Relaxed surfaces of C5Hf6Hg4 (P-3m1)

Miller indices refer to the conventional cell with roughly a = 3.3 Å, c = 26.0 Å. A slab's termination, or an adsorbate's site, needn't be the most stable one. Unless it was free, the lattice is the bulk crystal's, which may come from another functional.

A (0001) slab (5 C, 6 Hf and 4 Hg atoms), relaxed in PBEsol:
15
Lattice="3.2758 0 0 -1.6379 2.8369 0 0 0 38.1695" pbc="T T F"
Hg 0 0 7.416
Hg 0 0 10.265
Hf 0 1.891 12.59
C 1.638 0.946 13.729
Hf 0 0 15.175
C 0 1.891 16.429
Hf 1.638 0.946 17.778
C 0 0 19.085
Hf 0 1.891 20.392
C 1.638 0.946 21.741
Hf 0 0 22.995
C 0 1.891 24.441
Hf 1.638 0.946 25.579
Hg 0 0 27.905
Hg 0 0 30.754

A (01-13) slab (20 C, 24 Hf and 16 Hg atoms), relaxed in PBEsol with the first 28 atoms held:
60
Lattice="3.2758 0 0 -1.6379 27.3459 0 0 0 28.2092" pbc="T T F"
C 1.638 24.232 11.699
Hg 1.638 11.892 11.76
C 1.638 5.384 11.901
Hf 0 25.81 12.177
Hf 0 6.758 12.446
Hg 1.638 9.262 12.621
C 0 0 12.669
Hg 0 18.084 12.717
Hf 1.638 20.588 12.892
Hf 1.638 1.536 13.161
C 0 21.962 13.437
C 0 3.114 13.639
Hg 0 15.454 13.579
Hf 1.638 23.631 13.886
Hf 1.638 4.598 14.148
C 0 25.115 14.395
Hg 0 12.775 14.456
C 0 6.267 14.597
Hf 1.638 26.693 14.873
Hf 1.638 7.641 15.142
Hg 0 10.145 15.317
C 1.638 0.883 15.365
Hg 1.638 18.967 15.413
Hf 0 21.471 15.588
Hf 0 2.419 15.857
C 1.638 22.845 16.133
C 1.638 3.997 16.335
Hg 1.638 16.336 16.275
Hf 1.638 19.041 7.652
C 0 20.35 7.942
Hf 1.638 21.943 8.653
C 0 23.431 8.988
Hf 1.638 24.945 9.6
Hg 1.638 17.193 9.902
C 0 26.513 9.973
Hf 0 19.712 10.188
Hf 0 0.668 10.553
C 1.638 21.142 10.74
C 1.638 2.261 10.946
Hg 1.638 14.614 10.919
Hf 0 22.728 11.24
Hf 0 3.723 11.517
Hf 0 24.504 16.518
Hf 0 5.498 16.791
Hg 1.638 13.611 17.077
C 1.638 25.969 17.089
C 1.638 7.087 17.293
Hf 1.638 0.217 17.481
Hf 0 8.505 17.838
Hg 0 19.628 18.002
C 0 1.719 18.063
Hg 1.638 11.004 18.055
Hf 1.638 3.292 18.435
C 0 4.806 19.046
Hg 0 16.936 18.955
Hf 1.638 6.301 19.387
Hg 0 14.202 19.855
C 0 7.9 20.05
Hf 1.638 9.237 20.423
Hg 0 11.635 20.955

A (01-12) slab (20 C, 24 Hf and 16 Hg atoms), relaxed in PBEsol:
60
Lattice="3.2758 0 0 0 26.6 0 0 0 29.7843" pbc="T T F"
Hf 1.638 19.59 7.579
C 0 20.838 8.051
Hf 1.638 22.322 8.959
C 0 23.748 9.464
Hg 1.638 17.517 9.574
Hf 0 19.943 10.207
Hf 1.638 25.172 10.236
Hg 1.638 14.936 10.468
C 0 0.076 10.759
C 1.638 21.282 10.944
Hg 1.638 12.214 11.18
Hf 1.638 1.491 11.481
Hf 0 22.796 11.63
Hg 1.638 9.51 11.935
C 0 3.023 12.022
C 1.638 24.261 12.251
Hg 0 18.01 12.444
Hf 1.638 4.398 12.729
Hf 0 25.733 12.908
Hf 1.638 20.476 13.023
Hg 0 15.343 13.222
C 0 6.002 13.281
C 1.638 0.625 13.514
C 0 21.776 13.749
Hf 1.638 7.3 13.873
Hg 0 12.591 13.896
Hf 0 2.083 14.168
Hf 1.638 23.379 14.347
Hg 0 9.884 14.601
C 1.638 3.598 14.779
C 0 24.817 15.005
Hg 1.638 18.532 15.183
Hf 0 5.036 15.437
Hf 1.638 26.333 15.616
Hg 1.638 15.825 15.889
Hf 0 21.116 15.911
C 1.638 6.639 16.035
C 0 1.19 16.27
C 1.638 22.414 16.504
Hg 1.638 13.072 16.562
Hf 0 7.94 16.761
Hf 1.638 2.682 16.876
Hf 0 24.017 17.055
Hg 1.638 10.406 17.341
C 0 4.154 17.533
Hg 0 18.906 17.849
C 1.638 25.392 17.763
Hf 1.638 5.619 18.154
Hf 0 0.325 18.303
Hg 0 16.201 18.604
C 0 7.134 18.841
C 1.638 1.74 19.025
Hg 0 13.479 19.316
Hf 0 3.243 19.548
Hf 1.638 8.472 19.577
Hg 0 10.899 20.21
C 1.638 4.667 20.321
Hf 0 6.093 20.825
C 1.638 7.577 21.734
Hf 0 8.826 22.205

A (01-12) slab (30 C, 36 Hf and 24 Hg atoms), relaxed in PBEsol:
90
Lattice="3.2758 0 0 0 26.6 0 0 0 35.3275" pbc="T T F"
Hf 1.638 19.664 7.526
C 0 20.91 7.998
Hf 1.638 22.398 8.912
C 0 23.818 9.433
Hg 1.638 17.585 9.543
Hf 0 20.008 10.154
Hf 1.638 25.235 10.226
Hg 1.638 15.022 10.497
C 0 0.128 10.77
C 1.638 21.348 10.885
Hg 1.638 12.308 11.239
Hf 1.638 1.532 11.505
Hf 0 22.853 11.588
Hg 1.638 9.596 11.979
C 0 3.061 12.052
C 1.638 24.313 12.23
Hg 0 18.061 12.422
Hf 1.638 4.429 12.756
Hf 1.638 20.509 12.942
Hf 0 25.766 12.918
C 0 6.037 13.31
Hg 0 15.42 13.301
C 1.638 0.665 13.529
C 0 21.823 13.673
Hf 1.638 7.338 13.885
Hg 0 12.657 13.978
Hf 0 2.104 14.203
Hf 1.638 23.397 14.327
Hg 0 9.93 14.61
C 1.638 3.639 14.801
C 0 24.84 14.999
Hg 1.638 18.603 15.263
Hf 0 5.061 15.464
Hf 0 21.066 15.75
Hf 1.638 26.331 15.652
C 1.638 6.685 16.046
Hg 1.638 15.914 16.003
C 0 1.23 16.287
C 1.638 22.36 16.477
Hg 1.638 13.165 16.658
Hf 0 7.973 16.751
Hf 1.638 2.703 16.934
Hf 0 23.967 17.103
Hg 1.638 10.46 17.295
C 0 4.23 17.56
C 1.638 25.396 17.767
Hg 0 19.166 18.032
Hf 1.638 5.659 18.225
Hf 0 0.323 18.393
Hf 1.638 21.653 18.577
Hg 0 16.46 18.669
C 0 7.266 18.85
C 1.638 1.796 19.041
Hg 0 13.711 19.324
C 0 22.941 19.282
Hf 1.638 8.559 19.578
Hf 0 3.295 19.676
Hf 1.638 24.565 19.863
Hg 0 11.023 20.065
C 1.638 4.785 20.329
C 0 25.986 20.526
Hg 1.638 19.695 20.717
Hf 0 6.229 21
Hf 1.638 0.921 21.124
Hg 1.638 16.969 21.349
Hf 0 22.288 21.442
C 1.638 7.802 21.655
C 0 2.361 21.798
Hg 1.638 14.205 22.026
C 1.638 23.589 22.017
Hf 1.638 3.86 22.41
Hf 0 9.117 22.386
Hf 0 25.196 22.572
Hg 1.638 11.564 22.905
C 0 5.312 23.098
Hg 0 20.03 23.348
C 1.638 26.565 23.275
Hf 1.638 6.772 23.74
Hf 0 1.493 23.823
Hg 0 17.318 24.089
C 0 8.278 24.443
C 1.638 2.898 24.558
Hg 0 14.603 24.83
Hf 0 4.39 25.102
Hf 1.638 9.618 25.173
Hg 0 12.041 25.784
C 1.638 5.808 25.895
Hf 0 7.228 26.415
C 1.638 8.715 27.33
Hf 0 9.961 27.801
